Relaxed structures from a DFT study of an O vacancy near the interface of Al2O3 on GaN(0001)

They can include metastable forms and reference structures, such as a clean host or a free molecule. Learned potentials proposed many of the starting structures, and made any amorphous part.

A reaction's end (Al52Ga75H5N75O78, charge +1), relaxed in HSE06:
285
Lattice="11.4785 0 0 -0.4415 11.47 0 -0.3313 -0.3754 23.6772" pbc="T T T"
N 7.855 5.492 0.046
N 0.787 10.081 0.038
N 8.738 2.451 0.122
N 2.524 3.998 0.058
N 10.951 4.778 0.131
N 6.53 0.166 0.24
N 0.329 1.683 0.199
N 4.743 6.262 0.179
N 6.948 8.552 0.161
N 3.892 9.355 0.193
N 1.675 7.056 0.263
N 10.032 7.833 0.306
N 9.152 10.89 0.278
Ga 5.148 1.476 0.671
Ga 2.151 2.193 0.697
Ga 7.348 3.732 0.68
Ga 4.303 4.461 0.75
Ga 10.47 3.004 0.784
Ga 1.224 5.232 0.801
Ga 9.571 5.998 0.811
Ga 6.55 6.746 0.782
Ga 3.47 7.565 0.833
Ga 0.333 8.35 0.843
Ga 5.655 9.825 0.837
Ga 2.534 10.621 0.75
Ga 10.96 11.333 0.805
Ga 8.292 0.725 0.858
Ga 8.672 9.088 0.892
N 5.173 1.439 2.662
N 2.103 2.199 2.67
N 10.492 2.969 2.731
N 7.385 3.726 2.677
N 4.296 4.486 2.712
N 1.22 5.257 2.745
N 6.521 6.783 2.739
N 2.529 10.617 2.712
N 10.944 11.369 2.745
N 8.278 0.688 2.783
N 9.602 6.011 2.759
N 3.427 7.558 2.766
N 0.342 8.326 2.776
N 8.71 9.089 2.812
N 5.635 9.85 2.77
Ga 3.42 0.933 3.342
Ga 5.629 3.212 3.333
Ga 6.496 0.182 3.37
Ga 0.345 1.693 3.361
Ga 8.714 2.482 3.374
Ga 2.54 3.972 3.364
Ga 10.933 4.747 3.392
Ga 7.83 5.494 3.368
Ga 4.753 6.267 3.364
Ga 1.661 7.038 3.399
Ga 10.045 7.801 3.396
Ga 6.944 8.564 3.413
Ga 3.857 9.352 3.38
Ga 0.784 10.107 3.407
Ga 9.168 10.88 3.405
N 6.504 0.176 5.321
N 3.41 0.93 5.302
N 0.334 1.687 5.319
N 8.724 2.467 5.331
N 5.631 3.221 5.296
N 2.528 3.979 5.325
N 10.929 4.746 5.346
N 7.833 5.512 5.321
N 4.747 6.284 5.32
N 1.651 7.037 5.348
N 10.046 7.803 5.349
N 3.854 9.35 5.331
N 6.951 8.581 5.357
N 0.769 10.098 5.351
N 9.169 10.874 5.351
Ga 5.173 1.444 5.942
Ga 4.304 4.494 5.93
Ga 11.375 -0.091 5.991
Ga 8.276 0.678 5.961
Ga 2.09 2.195 5.971
Ga 10.494 2.958 5.975
Ga 7.392 3.734 5.959
Ga 1.211 5.256 5.989
Ga 9.594 6.019 5.971
Ga 6.516 6.79 5.961
Ga 3.419 7.56 5.956
Ga 0.329 8.313 5.992
Ga 8.728 9.086 5.982
Ga 5.622 9.864 5.964
Ga 2.53 10.623 5.971
N -0.096 -0.104 7.948
N 8.281 0.668 7.915
N 5.16 1.45 7.89
N 2.08 2.192 7.936
N 10.501 2.948 7.937
N 7.396 3.737 7.915
N 4.302 4.507 7.88
N 9.585 6.017 7.924
N 6.523 6.809 7.912
N 3.411 7.566 7.911
N 8.74 9.084 7.937
N 5.617 9.878 7.917
N 2.514 10.62 7.921
N 1.2 5.257 7.965
N 0.329 8.303 7.951
Ga 6.5 0.208 8.54
Ga 8.723 2.449 8.54
Ga 5.619 3.226 8.509
Ga 2.556 3.975 8.529
Ga 4.752 6.295 8.499
Ga 6.956 8.61 8.532
Ga 3.845 9.359 8.534
Ga 3.412 0.921 8.566
Ga 0.326 1.662 8.614
Ga 10.884 4.743 8.571
Ga 7.825 5.525 8.572
Ga 1.663 7.051 8.58
Ga 10.042 7.784 8.588
Ga 0.769 10.079 8.605
Ga 9.174 10.873 8.58
N 5.613 3.243 10.448
N 4.762 6.317 10.434
N 6.476 0.27 10.486
N 3.392 0.91 10.523
N 8.728 2.455 10.48
N 2.586 3.973 10.494
N 10.852 4.742 10.546
N 7.791 5.535 10.547
N 10.039 7.753 10.546
N 6.949 8.665 10.482
N 3.832 9.376 10.481
N 9.191 10.876 10.533
N 0.319 1.626 10.614
N 1.69 7.025 10.584
N 0.776 10.016 10.572
Ga 1.201 5.203 10.988
Ga 5.6 9.962 11.033
Ga 2.105 2.195 11.134
Ga 10.46 2.929 11.139
Ga 7.379 3.711 11.056
Ga 4.361 4.547 11.061
Ga 6.488 6.869 11.1
Ga 3.484 7.596 11.091
Ga 8.741 9.104 11.107
Ga 8.265 0.675 11.176
Ga 5.124 1.51 11.166
Ga 0.312 8.236 11.236
Ga 2.509 10.606 11.197
Ga 9.522 6.018 11.282
Ga -0.536 11.261 11.288
H 8.295 0.622 12.716
O 1.029 4.983 12.817
O 7.314 3.335 12.877
O 4.805 4.763 12.919
O 6.531 7.369 12.904
O 3.983 7.575 12.91
O 8.991 8.941 12.948
O 5.286 10.162 12.855
O 4.752 1.886 12.985
O 1.881 2.402 12.972
O 10.417 2.99 13.096
O 0.175 7.842 13.132
O -0.298 10.676 13.099
O 2.496 10.808 13.079
O 9.048 6.124 13.164
Al 0.587 3.488 13.722
Al 8.115 7.618 13.712
Al 5.312 8.598 13.711
Al 5.628 3.273 13.759
Al 8.738 2.927 13.909
Al 4.108 6.091 13.862
Al 0.852 6.383 13.871
Al 10.501 9.187 14.05
Al 4.076 11.064 13.975
Al 1.091 11.042 14.298
Al 2.946 2.328 14.412
O 2.463 6.205 14.596
O 8.696 1.348 14.768
O -0.201 5.398 14.928
Al 9.445 5.762 14.947
O 6.836 8.605 14.894
O 4.177 3.516 14.996
O 4.236 9.465 14.956
O 5.609 0.479 15.05
O 3.181 0.68 15.144
O 9.537 7.663 15.123
O 0.485 0.723 15.217
O 6.708 2.987 15.23
O 8.979 4.085 15.171
O 0.694 9.509 15.22
O 9.419 10.275 15.22
O 1.448 3.086 15.256
Al 10.2 0.534 15.379
O 4.787 6.643 15.419
Al 7.083 1.193 15.613
O 7.512 5.991 15.726
Al 7.929 9.644 15.921
Al 6.417 7.307 16.188
Al 7.471 4.255 16.289
Al 2.909 6.584 16.262
Al 4.57 0.888 16.519
Al 0.71 2.08 16.611
O 7.266 11.097 16.574
O 10.394 1.665 16.742
Al 4.353 3.956 16.715
Al 0.111 5.368 16.69
O 1.088 6.947 16.735
Al 4.186 9.272 16.659
H 2.911 8.221 16.754
Al 0.777 8.819 16.828
O 9.9 5.909 16.996
Al 9.462 7.621 17.066
O 7.862 8.31 17.107
O 6.207 1.475 17.232
O 3.84 2.367 17.309
O 5.929 4.502 17.384
O 3.203 5.222 17.36
O 5.318 8.116 17.407
O 10.608 8.891 17.436
O 0.3 3.796 17.477
O 4.022 10.8 17.486
O 8.551 3.887 17.753
Al 9.529 2.478 18.002
Al 7.168 0.364 18.092
O 1.531 1.381 18.067
O 1.531 9.668 18.291
O 8.547 1.179 18.72
Al 9.081 5.367 18.733
Al 3.346 2.31 19.011
Al 1.567 -0.087 19.072
O 9.627 7.214 19.059
Al 5.053 7.69 19.119
Al 10.245 9.318 19.133
Al 5.898 4.627 19.211
O -0.607 11.021 19.23
Al 0.358 3.526 19.34
O 5.925 10.808 19.276
O 10.61 2.244 19.404
O 2.191 3.664 19.392
Al 2.918 5.328 19.354
O 4.636 6.008 19.381
O 1.617 6.616 19.428
O 3.704 8.817 19.398
O 8.688 10.152 19.402
Al 4.12 10.65 19.4
O 10.708 4.977 19.469
O 3.379 0.552 19.561
Al 1.907 8.415 19.642
Al 9.92 0.537 19.67
O 4.848 3.244 19.691
O 7.539 5.192 19.717
Al -0.244 6.675 19.873
Al 7.123 9.697 19.897
O 6.488 8.115 19.962
O 0.093 8.502 20.064
O 1.148 11.122 21.073
O 0.538 3.64 21.29
O 3.047 5.149 21.292
O 3.966 10.599 21.324
O 9.365 0.655 21.398
O 6.748 2.08 21.355
O 3.397 2.254 21.514
O 5.799 4.775 21.53
O 2.022 8.606 21.461
Al 5.253 2.929 21.569
O 8.965 3.854 21.588
O 10.763 6.322 21.59
Al 3.134 0.429 21.67
Al 7.597 5.128 21.668
O 8.003 6.921 21.74
O 4.813 7.635 21.726
O 10.028 9.26 21.739
O 7.247 9.765 21.658
Al 2.24 3.639 21.833
Al 0.474 9.575 21.775
Al 8.355 2.137 21.92
Al 10.61 4.511 21.927
Al 6.621 8.074 21.912
Al 4.471 5.887 22.003
Al 3.638 8.984 22.023
Al 8.777 10.492 22.135
Al 9.604 7.53 22.166
H 6.241 -0.245 22.899
H -0.036 1.292 22.858
H 1.345 6.71 22.923
N 3.077 0.501 23.641
N 5.252 2.858 23.646

A reaction's end (Al52Ga75H5N75O78, charge +1), relaxed in HSE06:
285
Lattice="11.4785 0 0 -0.4415 11.47 0 -0.3313 -0.3754 23.6772" pbc="T T T"
N 7.849 5.485 0.046
N 0.785 10.072 0.037
N 8.731 2.446 0.124
N 2.519 3.99 0.062
N 10.944 4.772 0.132
N 6.528 0.159 0.239
N 0.326 1.676 0.198
N 4.737 6.253 0.179
N 6.946 8.544 0.159
N 3.89 9.348 0.194
N 1.672 7.048 0.262
N 10.028 7.825 0.307
N 9.146 10.881 0.281
Ga 5.147 1.469 0.672
Ga 2.149 2.183 0.697
Ga 7.342 3.726 0.68
Ga 2.532 10.614 0.748
Ga 10.466 2.997 0.781
Ga 4.299 4.454 0.751
Ga 1.219 5.226 0.801
Ga 9.564 5.991 0.811
Ga 6.545 6.739 0.781
Ga 3.467 7.557 0.831
Ga 0.33 8.343 0.841
Ga 5.654 9.817 0.834
Ga 10.956 11.325 0.801
Ga 8.289 0.719 0.858
Ga 8.669 9.079 0.892
N 5.175 1.433 2.664
N 2.105 2.193 2.67
N 10.493 2.963 2.729
N 7.385 3.72 2.679
N 4.298 4.479 2.714
N 1.22 5.251 2.744
N 6.521 6.777 2.738
N 2.531 10.613 2.71
N 10.945 11.364 2.742
N 8.279 0.683 2.783
N 9.602 6.005 2.76
N 3.428 7.552 2.765
N 0.344 8.32 2.774
N 8.712 9.084 2.812
N 5.637 9.845 2.769
Ga 3.423 0.927 3.342
Ga 5.63 3.205 3.334
Ga 6.498 0.176 3.368
Ga 0.346 1.688 3.358
Ga 8.717 2.477 3.373
Ga 2.541 3.966 3.362
Ga 10.934 4.74 3.39
Ga 7.831 5.488 3.366
Ga 4.754 6.261 3.362
Ga 1.663 7.032 3.397
Ga 10.047 7.794 3.393
Ga 6.947 8.558 3.409
Ga 3.858 9.347 3.375
Ga 0.786 10.102 3.404
Ga 9.171 10.875 3.401
N 6.511 0.173 5.32
N 3.416 0.927 5.305
N 0.34 1.684 5.319
N 8.732 2.463 5.331
N 5.635 3.215 5.299
N 2.534 3.974 5.324
N 10.935 4.74 5.345
N 7.84 5.506 5.321
N 4.752 6.279 5.319
N 1.656 7.032 5.347
N 10.053 7.798 5.345
N 3.857 9.346 5.327
N 0.776 10.096 5.348
N 9.178 10.871 5.349
N 6.959 8.576 5.352
Ga 5.179 1.438 5.946
Ga 4.308 4.489 5.929
Ga 11.384 -0.092 5.989
Ga 8.284 0.673 5.957
Ga 2.096 2.192 5.971
Ga 10.502 2.954 5.978
Ga 7.398 3.728 5.956
Ga 1.217 5.251 5.986
Ga 9.603 6.014 5.967
Ga 6.524 6.785 5.955
Ga 3.425 7.556 5.952
Ga 0.336 8.311 5.985
Ga 8.737 9.082 5.975
Ga 5.627 9.858 5.952
Ga 2.536 10.619 5.971
N -0.08 -0.1 7.948
N 8.293 0.664 7.912
N 5.171 1.441 7.899
N 2.089 2.194 7.937
N 10.513 2.946 7.945
N 7.405 3.732 7.914
N 4.309 4.503 7.881
N 9.6 6.012 7.922
N 6.536 6.806 7.906
N 3.422 7.565 7.907
N 0.339 8.304 7.943
N 8.757 9.084 7.93
N 5.626 9.87 7.899
N 2.526 10.62 7.924
N 1.21 5.253 7.962
Ga 6.516 0.185 8.531
Ga 8.733 2.445 8.54
Ga 5.628 3.224 8.503
Ga 2.562 3.973 8.535
Ga 4.765 6.293 8.49
Ga 6.969 8.612 8.516
Ga 3.861 9.359 8.53
Ga 3.414 0.924 8.567
Ga 0.341 1.663 8.623
Ga 10.898 4.742 8.577
Ga 7.838 5.52 8.562
Ga 1.67 7.049 8.568
Ga 10.057 7.78 8.581
Ga 0.78 10.076 8.603
Ga 9.191 10.874 8.573
N 4.782 6.315 10.425
N 6.503 0.23 10.477
N 3.398 0.926 10.534
N 8.738 2.453 10.484
N 5.621 3.239 10.45
N 2.592 3.976 10.502
N 7.809 5.527 10.535
N 10.059 7.749 10.54
N 6.977 8.672 10.456
N 3.851 9.379 10.475
N 9.22 10.884 10.525
N 0.341 1.635 10.632
N 10.872 4.744 10.559
N 1.696 7.029 10.561
N 0.79 10.016 10.573
Ga 1.217 5.218 11
Ga 5.169 1.484 11.092
Ga 10.471 2.932 11.141
Ga 7.389 3.712 11.056
Ga 4.366 4.553 11.057
Ga 6.517 6.875 11.067
Ga 3.488 7.593 11.064
Ga 8.768 9.11 11.082
Ga 5.62 9.93 11.077
Ga 8.286 0.665 11.169
Ga 2.115 2.213 11.186
Ga 0.33 8.233 11.236
Ga 2.523 10.606 11.185
Ga 9.532 6.02 11.281
Ga -0.512 11.27 11.294
H 8.3 0.615 12.71
O 1.093 5.05 12.842
O 6.601 7.422 12.836
O 7.296 3.336 12.879
O 4.753 4.705 12.926
O 3.917 7.547 12.875
O 9.073 8.979 12.918
O 5.266 10.089 12.907
O 4.937 1.658 12.979
O 1.88 2.478 13.037
O 10.406 3.029 13.093
O -0.243 10.724 13.11
O 2.539 10.859 13.066
O 9.052 6.15 13.153
O 0.228 7.87 13.153
Al 8.161 7.687 13.676
Al 4.611 -0.103 13.758
Al 5.613 3.219 13.754
Al 0.528 3.603 13.768
Al 5.335 8.451 13.763
Al 8.726 2.92 13.897
Al 4.084 6.085 13.876
Al 0.881 6.416 13.931
Al 10.557 9.224 14.044
Al 1.135 11.11 14.316
Al 2.79 2.404 14.574
H 3.205 9.049 14.583
O 2.487 6.249 14.73
O 8.688 1.349 14.755
O -0.224 5.336 14.893
Al 9.384 5.77 14.942
O 6.923 8.7 14.85
O 4.141 3.506 14.989
O 5.099 6.904 15.037
O 4.022 9.392 14.973
O 5.625 0.353 15.11
O 3.161 0.742 15.126
O 9.575 7.667 15.111
O 6.671 2.951 15.236
O 8.947 4.077 15.159
O 0.757 9.551 15.223
O 9.467 10.289 15.204
O 0.486 0.758 15.253
O 1.344 3.151 15.334
Al 10.191 0.547 15.389
Al 7.076 1.17 15.636
O 7.54 5.997 15.745
Al 7.976 9.69 15.921
Al 6.486 7.382 16.133
Al 7.444 4.253 16.28
Al 4.544 0.794 16.532
Al 2.643 6.704 16.47
O 7.356 11.152 16.599
Al 0.643 2.07 16.675
Al 4.305 3.939 16.724
Al 0.004 5.292 16.682
O 10.344 1.629 16.788
O 0.872 6.901 16.769
Al 0.833 8.852 16.848
Al 3.875 9.035 16.787
O 9.832 5.889 16.98
Al 9.504 7.637 17.049
O 7.899 8.342 17.085
O 6.16 1.423 17.248
O 3.804 2.333 17.286
O 5.889 4.492 17.356
O 3.164 5.224 17.353
O 5.317 8.066 17.359
O 10.633 8.931 17.427
O 0.209 3.754 17.514
O 3.96 10.7 17.467
O 8.512 3.873 17.751
Al 9.495 2.477 18.042
Al 7.164 0.356 18.113
O 1.507 1.389 18.112
O 1.518 9.706 18.357
Al 9.05 5.375 18.715
O 8.504 1.199 18.782
Al 3.312 2.293 18.995
O 9.632 7.223 19.029
Al 1.55 -0.082 19.125
Al 5.067 7.655 19.068
Al 10.245 9.326 19.126
Al 5.879 4.614 19.19
O 5.909 10.779 19.261
O -0.624 11.029 19.267
O 10.581 2.239 19.44
Al 0.327 3.521 19.375
O 2.166 3.66 19.387
Al 2.91 5.316 19.364
O 4.628 5.986 19.382
O 1.609 6.606 19.426
O 3.711 8.781 19.371
O 8.675 10.15 19.398
Al 4.102 10.621 19.367
O 10.674 4.977 19.472
O 3.38 0.546 19.562
Al 1.908 8.403 19.645
Al 9.893 0.53 19.693
O 4.824 3.236 19.674
O 7.515 5.19 19.706
Al -0.258 6.674 19.863
O 6.479 8.091 19.949
Al 7.111 9.674 19.885
O 0.084 8.495 20.07
O 1.143 11.126 21.091
O 0.525 3.643 21.298
O 3.037 5.14 21.296
O 3.958 10.579 21.309
O 9.347 0.643 21.419
O 6.732 2.073 21.356
O 3.389 2.25 21.518
O 5.788 4.76 21.534
O 2.022 8.6 21.458
Al 5.239 2.922 21.563
O 8.95 3.849 21.589
O 10.754 6.32 21.586
O 7.236 9.747 21.649
Al 3.143 0.42 21.668
Al 7.583 5.119 21.663
O 7.997 6.91 21.735
O 4.809 7.624 21.734
O 10.018 9.252 21.744
Al 2.232 3.632 21.84
Al 0.468 9.566 21.772
Al 8.34 2.13 21.922
Al 10.592 4.513 21.93
Al 6.612 8.06 21.905
Al 4.465 5.878 22.002
Al 3.637 8.973 22.024
Al 8.761 10.477 22.139
Al 9.596 7.524 22.167
H 6.239 -0.25 22.898
H -0.038 1.283 22.857
H 1.342 6.702 22.921
N 3.079 0.493 23.641
N 5.247 2.851 23.649
